Relaxed structures from a DFT study of Sn substituting for Ni at the (110) twin boundary in MnP-type NiSi

They can include metastable forms and reference structures, such as a clean host or a free molecule. Learned potentials proposed many of the starting structures, and made any amorphous part.

A slab (Ni71Si72Sn), relaxed in r2SCAN with the first 24 atoms held:
144
Lattice="5.5689 6.1081 0 -5.5689 6.1081 0 0 0 37.12" pbc="T T F"
Si -1.821 2.359 17.306
Si -1.821 8.467 17.306
Ni 0.339 1.717 17.931
Ni -2.386 4.613 17.909
Ni 3.183 4.613 17.909
Ni 0.339 7.825 17.931
Si 1.032 3.9 18.268
Si 1.032 10.008 18.268
Si -3.737 6.305 18.835
Si 1.832 6.305 18.835
Ni -0.304 5.476 19.248
Ni -3.089 8.527 19.225
Ni 2.48 8.527 19.225
Ni -0.304 11.584 19.248
Si -0.96 3.261 19.644
Si -0.96 9.369 19.644
Si -1.754 6.962 20.218
Si 3.815 6.962 20.218
Ni -2.452 4.786 20.535
Ni 3.117 4.786 20.535
Ni 0.395 1.574 20.56
Ni 0.395 7.682 20.56
Si -4.607 5.432 21.175
Si 0.962 5.431 21.175
Si -1.679 5.718 6.491
Si 3.89 5.718 6.492
Ni 0.267 0.668 6.889
Ni -2.467 3.63 6.944
Ni 3.102 3.63 6.944
Ni 0.266 6.777 6.889
Si 0.971 2.786 7.09
Si 0.972 8.894 7.09
Si -3.855 5.221 7.543
Si 1.713 5.221 7.543
Ni -3.098 7.358 8.022
Ni 2.471 7.358 8.021
Ni -0.348 4.451 8.072
Ni -0.347 10.559 8.072
Si -0.967 6.742 8.692
Si 4.602 6.742 8.693
Si -1.86 2.971 8.979
Si -1.86 9.079 8.979
Ni 0.36 2.303 9.464
Ni -2.453 5.246 9.477
Ni 3.116 5.246 9.477
Ni 0.36 8.411 9.464
Si 0.935 4.538 9.974
Si 0.934 10.646 9.974
Si -3.681 6.995 10.336
Si 1.888 6.995 10.337
Ni 2.45 3.132 10.919
Ni -0.333 6.243 10.873
Ni 5.236 6.243 10.873
Ni 2.449 9.24 10.919
Si -0.927 2.396 11.38
Si -0.926 8.504 11.379
Si -1.857 4.845 11.764
Si 3.712 4.846 11.764
Ni 0.347 4.106 12.252
Ni -2.438 7.096 12.316
Ni 3.131 7.096 12.317
Ni 0.348 10.214 12.251
Si -4.627 6.371 12.771
Si 0.942 6.371 12.77
Si 1.856 2.698 13.177
Si 1.856 8.807 13.177
Ni -0.329 1.975 13.665
Ni -3.116 4.959 13.699
Ni 2.453 4.959 13.698
Ni -0.329 8.084 13.665
Si -0.924 4.233 14.152
Si -0.924 10.341 14.151
Si -1.835 6.658 14.596
Si 3.734 6.658 14.597
Ni -5.216 5.937 15.037
Ni 0.353 5.937 15.037
Ni -2.431 2.811 15.075
Ni -2.431 8.92 15.075
Si 0.942 2.057 15.608
Si 0.942 8.165 15.608
Si -3.678 4.533 15.966
Si 1.891 4.533 15.966
Ni -0.319 3.791 16.379
Ni -0.319 9.899 16.38
Ni -3.122 6.759 16.512
Ni 2.447 6.759 16.514
Si -0.886 6.076 17
Si 4.682 6.077 17
Si 1.893 3.038 21.464
Si 1.897 9.143 21.469
Ni -0.347 3.725 21.953
Ni -0.34 9.832 21.954
Ni -3.105 6.859 22.106
Ni 2.463 6.862 22.115
Si -0.893 1.496 22.506
Si -0.889 7.605 22.509
Si -1.838 5.131 22.869
Si 3.733 5.131 22.858
Ni -2.436 2.901 23.434
Ni -5.215 5.887 23.414
Ni 0.354 5.888 23.41
Ni -2.432 9.016 23.42
Si 0.953 3.623 23.852
Si 0.958 9.735 23.86
Si -3.709 7.32 24.335
Si 1.854 7.316 24.352
Ni -0.338 1.931 24.757
Ni -3.11 5.063 24.799
Ni 2.454 5.064 24.785
Ni -0.324 8.041 24.769
Si -0.938 5.796 25.316
Si 4.646 5.809 25.334
Si -1.867 3.333 25.703
Si -1.835 9.461 25.658
Ni 0.333 4.065 26.099
Ni 0.37 10.199 26.106
Ni -2.433 7.207 26.233
Ni 3.122 7.192 26.254
Si 0.912 1.809 26.708
Si 0.877 7.968 26.772
Si 1.779 5.507 27.028
Si -3.685 5.476 27.105
Ni 2.429 3.256 27.53
Ni -0.359 6.241 27.608
Ni 5.306 6.188 27.634
Ni 2.446 9.354 27.646
Si -0.919 3.991 28.031
Si -0.94 10.078 27.991
Si 3.808 7.635 28.495
Si -1.987 7.674 28.578
Ni 3.147 5.478 28.789
Ni 0.367 2.338 28.942
Ni -2.364 5.45 28.99
Ni 0.194 8.39 29.026
Si 1.106 6.214 29.445
Si -4.377 6.393 29.545
Si 1.967 3.719 29.787
Si 1.728 10.004 29.888
Ni -0.274 10.873 29.98
Ni -0.142 4.518 30.145
Ni 2.361 7.902 30.116
Si -1.398 2.837 30.645
Si -1.506 9.168 30.68
Sn -1.159 6.557 31.186

A slab (Ni71Si72Sn), relaxed in r2SCAN with the first 24 atoms held:
144
Lattice="5.5689 6.1081 0 -5.5689 6.1081 0 0 0 37.12" pbc="T T F"
Si -1.821 2.359 17.306
Si -1.821 8.467 17.306
Ni 0.339 1.717 17.931
Ni -2.386 4.613 17.909
Ni 3.183 4.613 17.909
Ni 0.339 7.825 17.931
Si 1.032 3.9 18.268
Si 1.032 10.008 18.268
Si -3.737 6.305 18.835
Si 1.832 6.305 18.835
Ni -0.304 5.476 19.248
Ni -3.089 8.527 19.225
Ni 2.48 8.527 19.225
Ni -0.304 11.584 19.248
Si -0.96 3.261 19.644
Si -0.96 9.369 19.644
Si -1.754 6.962 20.218
Si 3.815 6.962 20.218
Ni -2.452 4.786 20.535
Ni 3.117 4.786 20.535
Ni 0.395 1.574 20.56
Ni 0.395 7.682 20.56
Si -4.607 5.432 21.175
Si 0.962 5.431 21.175
Si -1.679 5.717 6.491
Si 3.891 5.716 6.491
Ni 0.267 0.667 6.888
Ni -2.466 3.629 6.943
Ni 3.103 3.629 6.943
Ni 0.267 6.775 6.888
Si 0.972 2.784 7.089
Si 0.972 8.893 7.089
Si -3.855 5.22 7.543
Si 1.714 5.22 7.543
Ni -3.097 7.357 8.021
Ni 2.472 7.357 8.021
Ni -0.347 4.449 8.071
Ni -0.347 10.558 8.071
Si -0.967 6.741 8.692
Si 4.602 6.741 8.691
Si -1.86 2.97 8.978
Si -1.86 9.078 8.978
Ni 0.361 2.301 9.464
Ni -2.452 5.245 9.476
Ni 3.117 5.245 9.476
Ni 0.361 8.409 9.464
Si 0.935 4.537 9.973
Si 0.935 10.645 9.973
Si -3.681 6.994 10.336
Si 1.888 6.994 10.336
Ni 2.45 3.13 10.918
Ni -0.332 6.242 10.872
Ni 5.237 6.242 10.872
Ni 2.45 9.239 10.918
Si -0.926 2.395 11.379
Si -0.926 8.503 11.379
Si -1.857 4.845 11.763
Si 3.712 4.845 11.763
Ni 0.348 4.104 12.251
Ni -2.438 7.095 12.316
Ni 3.131 7.095 12.316
Ni 0.348 10.213 12.251
Si -4.627 6.37 12.77
Si 0.942 6.37 12.77
Si 1.856 2.698 13.176
Si 1.856 8.806 13.177
Ni -0.329 1.975 13.665
Ni -3.115 4.958 13.698
Ni 2.454 4.958 13.698
Ni -0.329 8.083 13.665
Si -0.923 4.233 14.151
Si -0.923 10.341 14.151
Si -1.835 6.657 14.596
Si 3.734 6.658 14.596
Ni -5.216 5.937 15.037
Ni 0.354 5.936 15.037
Ni -2.43 2.811 15.075
Ni -2.43 8.919 15.075
Si 0.942 2.056 15.608
Si 0.942 8.164 15.608
Si -3.678 4.532 15.966
Si 1.891 4.533 15.966
Ni -0.319 3.791 16.38
Ni -0.319 9.899 16.379
Ni -3.122 6.759 16.513
Ni 2.447 6.759 16.513
Si -0.887 6.076 16.999
Si 4.683 6.076 17
Si 1.896 3.036 21.469
Si 1.898 9.143 21.47
Ni -0.342 3.726 21.96
Ni -0.344 9.831 21.952
Ni -3.105 6.862 22.107
Ni 2.463 6.86 22.11
Si -0.892 1.497 22.508
Si -0.89 7.6 22.505
Si -1.845 5.127 22.868
Si 3.73 5.127 22.867
Ni -2.435 2.899 23.438
Ni -5.216 5.885 23.404
Ni 0.352 5.877 23.414
Ni -2.433 9.007 23.433
Si 0.952 3.627 23.871
Si 0.956 9.734 23.856
Si -3.722 7.315 24.33
Si 1.852 7.311 24.338
Ni -0.34 1.938 24.768
Ni -3.114 5.062 24.804
Ni 2.46 5.058 24.803
Ni -0.328 8.03 24.756
Si -0.932 5.792 25.327
Si 4.645 5.8 25.313
Si -1.874 3.34 25.706
Si -1.829 9.453 25.677
Ni 0.337 4.079 26.133
Ni 0.381 10.197 26.1
Ni -2.437 7.199 26.221
Ni 3.128 7.196 26.233
Si 0.924 1.819 26.706
Si 0.901 7.913 26.721
Si -3.707 5.483 27.126
Si 1.856 5.472 27.099
Ni 2.465 3.23 27.568
Ni -0.325 6.19 27.637
Ni 5.268 6.204 27.605
Ni 2.409 9.33 27.632
Si -0.982 3.964 28.031
Si -0.897 10.088 27.974
Si -1.873 7.556 28.491
Si 3.754 7.627 28.502
Ni 0.318 2.294 28.876
Ni 3.21 5.353 28.945
Ni 0.25 8.406 28.96
Ni -2.493 5.36 29.052
Si 1.086 6.229 29.502
Si -4.584 6.222 29.611
Si 1.736 3.823 29.829
Si 1.538 9.932 29.9
Ni -0.266 4.631 30.049
Ni 2.417 7.785 30.243
Ni -3.149 7.874 30.198
Si -1.441 9.45 30.384
Si -1.778 3.298 30.666
Sn 4.346 5.977 31.279

A slab (Ni71Si72Sn), relaxed in r2SCAN with the first 24 atoms held:
144
Lattice="5.5689 6.1081 0 -5.5689 6.1081 0 0 0 37.12" pbc="T T F"
Si -1.821 2.359 17.306
Si -1.821 8.467 17.306
Ni 0.339 1.717 17.931
Ni -2.386 4.613 17.909
Ni 3.183 4.613 17.909
Ni 0.339 7.825 17.931
Si 1.032 3.9 18.268
Si 1.032 10.008 18.268
Si -3.737 6.305 18.835
Si 1.832 6.305 18.835
Ni -0.304 5.476 19.248
Ni -3.089 8.527 19.225
Ni 2.48 8.527 19.225
Ni -0.304 11.584 19.248
Si -0.96 3.261 19.644
Si -0.96 9.369 19.644
Si -1.754 6.962 20.218
Si 3.815 6.962 20.218
Ni -2.452 4.786 20.535
Ni 3.117 4.786 20.535
Ni 0.395 1.574 20.56
Ni 0.395 7.682 20.56
Si -4.607 5.432 21.175
Si 0.962 5.431 21.175
Si -1.677 5.708 6.49
Si 3.892 5.708 6.49
Ni 0.269 0.658 6.887
Ni -2.464 3.62 6.942
Ni 3.104 3.62 6.942
Ni 0.269 6.766 6.887
Si 0.974 2.776 7.088
Si 0.974 8.884 7.088
Si -3.853 5.211 7.542
Si 1.716 5.211 7.542
Ni -3.095 7.348 8.02
Ni 2.474 7.348 8.019
Ni -0.345 4.441 8.07
Ni -0.345 10.549 8.07
Si -0.965 6.733 8.691
Si 4.604 6.733 8.69
Si -1.858 2.962 8.977
Si -1.858 9.07 8.977
Ni 0.363 2.294 9.463
Ni -2.45 5.237 9.475
Ni 3.119 5.237 9.475
Ni 0.363 8.402 9.462
Si 0.936 4.529 9.972
Si 0.936 10.637 9.973
Si -3.679 6.987 10.335
Si 1.89 6.987 10.335
Ni 2.452 3.124 10.917
Ni -0.33 6.235 10.871
Ni 5.239 6.235 10.871
Ni 2.452 9.232 10.917
Si -0.924 2.388 11.378
Si -0.924 8.497 11.378
Si -1.856 4.838 11.762
Si 3.713 4.838 11.762
Ni 0.349 4.099 12.25
Ni -2.436 7.089 12.315
Ni 3.132 7.089 12.315
Ni 0.349 10.207 12.25
Si -4.626 6.365 12.77
Si 0.943 6.365 12.77
Si 1.858 2.693 13.175
Si 1.858 8.801 13.176
Ni -0.327 1.97 13.664
Ni -3.114 4.954 13.698
Ni 2.455 4.954 13.697
Ni -0.328 8.078 13.664
Si -0.922 4.229 14.15
Si -0.922 10.337 14.15
Si -1.834 6.654 14.596
Si 3.735 6.654 14.596
Ni -5.215 5.934 15.036
Ni 0.354 5.934 15.037
Ni -2.429 2.808 15.074
Ni -2.43 8.916 15.074
Si 0.943 2.054 15.608
Si 0.942 8.162 15.607
Si -3.676 4.53 15.966
Si 1.893 4.531 15.966
Ni -0.318 3.789 16.379
Ni -0.318 9.898 16.379
Ni -3.121 6.758 16.513
Ni 2.448 6.758 16.513
Si -0.886 6.076 17
Si 4.684 6.075 16.999
Si 1.898 3.034 21.472
Si 1.896 9.142 21.461
Ni -0.346 9.836 21.948
Ni -0.339 3.719 21.953
Ni -3.107 6.86 22.114
Ni 2.464 6.86 22.109
Si -0.885 1.489 22.512
Si -0.894 7.608 22.508
Si -1.83 5.131 22.854
Si 3.728 5.131 22.865
Ni -2.43 2.899 23.419
Ni -5.218 5.88 23.425
Ni 0.352 5.887 23.403
Ni -2.437 9.014 23.438
Si 0.96 9.723 23.837
Si 0.954 3.632 23.865
Si -3.71 7.319 24.348
Si 1.843 7.325 24.34
Ni -0.324 1.937 24.772
Ni -3.107 5.063 24.769
Ni 2.446 5.077 24.792
Ni -0.338 8.045 24.762
Si -0.928 5.799 25.317
Si 4.623 5.823 25.335
Si -1.864 3.338 25.665
Si -1.869 9.461 25.695
Ni 0.362 10.212 26.049
Ni 0.351 4.077 26.115
Ni -2.422 7.211 26.241
Ni 3.109 7.205 26.239
Si 0.938 1.826 26.745
Si 0.863 7.936 26.745
Si -3.719 5.478 27.041
Si 1.833 5.484 27.1
Ni -0.35 6.196 27.608
Ni 5.281 6.207 27.647
Ni 2.422 9.33 27.566
Ni 2.471 3.225 27.662
Si -0.882 10.113 27.936
Si -0.972 3.919 27.984
Si 3.717 7.587 28.537
Si -1.955 7.524 28.615
Ni 0.291 2.295 28.923
Ni -2.428 5.369 28.857
Ni 3.145 5.381 28.95
Ni 0.261 8.421 28.959
Si 0.986 6.226 29.506
Si -4.341 6.375 29.539
Si 1.681 3.858 29.859
Si 1.849 9.914 29.88
Ni -0.385 4.572 30.05
Ni -0.168 10.818 29.968
Ni 2.327 7.778 30.205
Si -1.681 9.262 30.212
Si -1.486 2.802 30.757
Sn 0.829 1.996 31.716
